Relaxed structures: P21/m ZrS3(001) on P6/mmm Li3N(10-10)

3 cells of ZrS3(001) on 4 of Li3N(10-10), with [010] along [1-210]; the film is strained by −0.1% and −0.7% in the plane and +0.5% along its normal. The learned potential PET-MAD placed the film on the substrate, for up to three pairs of terminations. DFT then relaxed up to 6 Å on each side of the interface, with the rest of the substrate held and the rest of the film rigid, and the same atoms of each slab alone.

The interface (96 Li, 32 N, 54 S and 18 Zr atoms), relaxed in r2SCAN+rVV10:
200
Lattice="3.6106 0 0 0 15.4127 0 0 0 64" pbc="T T F"
Li 0.003 1.922 6.844
Li 0.003 5.775 6.844
Li 0.003 9.628 6.844
Li 0.003 13.482 6.844
Li 1.809 -0.001 7.844
Li 1.809 3.852 7.844
Li 1.809 7.706 7.844
Li 1.809 11.559 7.844
N 1.805 1.925 7.897
N 1.805 5.778 7.897
N 1.805 9.631 7.897
N 1.805 13.484 7.897
Li 3.607 1.924 8.934
Li 3.607 5.777 8.934
Li 3.607 9.63 8.934
Li 3.607 13.483 8.934
Li 1.8 1.928 9.957
Li 1.8 5.781 9.957
Li 1.8 9.635 9.957
Li 1.8 13.488 9.957
Li 0.001 0.002 10.998
N 3.61 1.928 10.996
Li 0.001 3.855 10.998
N 3.61 5.781 10.996
Li 0.001 7.708 10.998
N 3.61 9.634 10.996
Li 0.001 11.561 10.998
N 3.61 13.487 10.996
Li 1.805 1.927 12.023
Li 1.805 5.78 12.023
Li 1.805 9.633 12.023
Li 1.805 13.486 12.023
Li 0 1.927 13.065
Li 0 5.78 13.065
Li 0 9.633 13.065
Li 0 13.486 13.065
Li 1.805 0 14.107
N 1.805 1.927 14.107
Li 1.805 3.853 14.107
N 1.805 5.78 14.107
Li 1.805 7.706 14.107
N 1.805 9.633 14.107
Li 1.805 11.559 14.107
N 1.805 13.486 14.107
Li 0 1.927 15.149
Li 0 5.78 15.149
Li 0 9.633 15.149
Li 0 13.486 15.149
Li 1.805 1.927 16.192
Li 1.805 5.78 16.192
Li 1.805 9.633 16.192
Li 1.805 13.486 16.192
Li 0 0 17.234
N 0 1.927 17.234
Li 0 3.853 17.234
N 0 5.78 17.234
Li 0 7.706 17.234
N 0 9.633 17.234
Li 0 11.559 17.234
N 0 13.486 17.234
Li 1.805 1.927 18.276
Li 1.805 5.78 18.276
Li 1.805 9.633 18.276
Li 1.805 13.486 18.276
Li 0 1.927 19.319
Li 0 5.78 19.319
Li 0 9.633 19.319
Li 0 13.486 19.319
Li 1.805 0 20.361
N 1.805 1.927 20.361
Li 1.805 3.853 20.361
N 1.805 5.78 20.361
Li 1.805 7.706 20.361
N 1.805 9.633 20.361
Li 1.805 11.559 20.361
N 1.805 13.486 20.361
Li 0 1.927 21.403
Li 0 5.78 21.403
Li 0 9.633 21.403
Li 0 13.486 21.403
Li 1.805 1.927 22.445
Li 1.805 5.78 22.445
Li 1.805 9.633 22.445
Li 1.805 13.486 22.445
Li 0 0 23.488
N 0 1.927 23.488
Li 0 3.853 23.488
N 0 5.78 23.488
Li 0 7.706 23.488
N 0 9.633 23.488
Li 0 11.559 23.488
N 0 13.486 23.488
Li 1.805 1.927 24.53
Li 1.805 5.78 24.53
Li 1.805 9.633 24.53
Li 1.805 13.486 24.53
Li 0 1.927 25.572
Li 0 5.78 25.572
Li 0 9.633 25.572
Li 0 13.486 25.572
Li 1.804 0.004 26.63
N 1.803 1.93 26.585
Li 1.804 3.857 26.644
N 1.804 5.783 26.596
Li 1.804 7.707 26.641
N 1.803 9.633 26.593
Li 1.803 11.561 26.644
N 1.804 13.49 26.585
Li 3.607 1.945 27.642
Li 3.607 13.502 27.642
Li 3.608 5.78 27.66
Li 3.606 9.634 27.654
Li 1.801 1.907 28.691
Li 1.803 5.797 28.745
Li 1.8 9.617 28.729
Li 1.802 13.481 28.695
N 3.606 1.924 29.662
N 3.606 5.775 29.698
N 3.605 9.639 29.688
N 3.606 13.484 29.662
Li 3.606 3.848 29.82
Li 3.606 11.564 29.814
Li 3.606 15.41 29.822
Li 3.605 7.707 29.863
Li 1.801 1.931 30.801
Li 1.799 13.476 30.811
Li 1.794 5.732 30.894
Li 1.799 9.687 30.864
S 1.761 3.714 33.208
S 1.761 11.929 33.205
S 1.761 1.628 33.269
S 1.762 6.779 33.252
S 1.762 8.858 33.258
S 1.761 14.016 33.263
Zr 3.566 12.95 34.847
Zr 3.566 2.693 34.85
Zr 3.567 7.817 34.863
S 3.566 0.114 35.726
S 3.567 5.252 35.721
S 3.567 10.388 35.721
S 1.761 2.685 36.711
S 1.761 7.819 36.72
S 1.761 12.955 36.708
Zr 1.761 0.113 37.611
Zr 1.761 5.251 37.611
Zr 1.761 10.388 37.611
S 3.561 1.148 39.189
S 3.572 4.219 39.189
S 3.561 6.285 39.189
S 3.572 9.356 39.189
S 3.561 11.423 39.189
S 3.572 14.494 39.189
S 1.763 2.815 42.244
S 1.763 7.953 42.244
S 1.763 13.091 42.244
S 1.76 4.882 42.261
S 1.76 10.02 42.261
S 1.76 15.157 42.261
Zr 3.567 3.844 43.831
Zr 3.567 8.981 43.831
Zr 3.567 14.119 43.831
S 3.567 1.276 44.729
S 3.567 6.413 44.729
S 3.567 11.551 44.729
S 1.761 3.846 45.708
S 1.761 8.983 45.708
S 1.761 14.121 45.708
Zr 1.761 1.278 46.606
Zr 1.761 6.415 46.606
Zr 1.761 11.553 46.606
S 3.572 0.245 48.184
S 3.561 2.312 48.184
S 3.572 5.383 48.184
S 3.561 7.45 48.184
S 3.572 10.521 48.184
S 3.561 12.587 48.184
S 1.763 3.98 51.239
S 1.763 9.117 51.239
S 1.763 14.255 51.239
S 1.76 0.909 51.257
S 1.76 6.047 51.257
S 1.76 11.184 51.257
Zr 3.567 5.008 52.826
Zr 3.567 10.146 52.826
Zr 3.567 15.283 52.826
S 3.567 2.438 53.733
S 3.567 7.576 53.733
S 3.567 12.714 53.733
S 1.761 5.009 54.695
S 1.761 10.147 54.695
S 1.761 15.284 54.695
Zr 1.76 2.441 55.606
Zr 1.76 7.579 55.606
Zr 1.76 12.716 55.606
S 3.569 1.41 57.192
S 3.561 3.474 57.186
S 3.569 6.547 57.192
S 3.561 8.612 57.186
S 3.569 11.685 57.192
S 3.561 13.749 57.186

The strained slab of P21/m ZrS3(001) alone (54 S and 18 Zr atoms), relaxed in r2SCAN+rVV10:
72
Lattice="3.6106 0 0 0 15.4127 0 0 0 38.4" pbc="T T F"
S 1.759 1.648 7.24
S 1.756 3.719 7.243
S 1.759 6.785 7.241
S 1.756 8.856 7.243
S 1.759 11.922 7.241
S 1.756 13.994 7.244
Zr 3.563 2.682 8.818
Zr 3.563 7.819 8.818
Zr 3.563 12.957 8.819
S 3.564 0.113 9.717
S 3.564 5.251 9.717
S 3.564 10.388 9.717
S 1.758 2.682 10.694
S 1.758 7.819 10.694
S 1.758 12.957 10.695
Zr 1.759 0.113 11.592
Zr 1.759 5.251 11.592
Zr 1.759 10.388 11.592
S 3.558 1.148 13.17
S 3.569 4.218 13.17
S 3.558 6.285 13.17
S 3.569 9.356 13.17
S 3.558 11.423 13.17
S 3.569 14.493 13.17
S 1.76 2.815 16.225
S 1.757 4.882 16.242
S 1.76 7.953 16.225
S 1.757 10.019 16.242
S 1.76 13.09 16.225
S 1.757 15.157 16.242
Zr 3.564 3.844 17.812
Zr 3.564 8.981 17.812
Zr 3.564 14.119 17.812
S 3.564 1.276 18.71
S 3.564 6.413 18.71
S 3.564 11.551 18.71
S 1.758 3.845 19.689
S 1.758 8.983 19.689
S 1.758 14.121 19.689
Zr 1.759 1.277 20.588
Zr 1.759 6.415 20.588
Zr 1.759 11.552 20.588
S 3.569 0.245 22.166
S 3.558 2.312 22.166
S 3.569 5.383 22.166
S 3.558 7.45 22.166
S 3.569 10.52 22.166
S 3.558 12.587 22.166
S 1.757 0.909 25.238
S 1.76 3.98 25.221
S 1.757 6.046 25.238
S 1.76 9.117 25.221
S 1.757 11.184 25.238
S 1.76 14.255 25.221
Zr 3.564 5.008 26.808
Zr 3.564 10.145 26.808
Zr 3.564 15.283 26.808
S 3.564 2.438 27.714
S 3.564 7.576 27.714
S 3.564 12.713 27.714
S 1.758 5.009 28.676
S 1.758 10.146 28.676
S 1.758 15.284 28.676
Zr 1.758 2.441 29.587
Zr 1.758 7.579 29.587
Zr 1.758 12.716 29.587
S 3.566 1.409 31.173
S 3.558 3.474 31.167
S 3.566 6.547 31.173
S 3.558 8.612 31.167
S 3.566 11.685 31.173
S 3.558 13.749 31.167
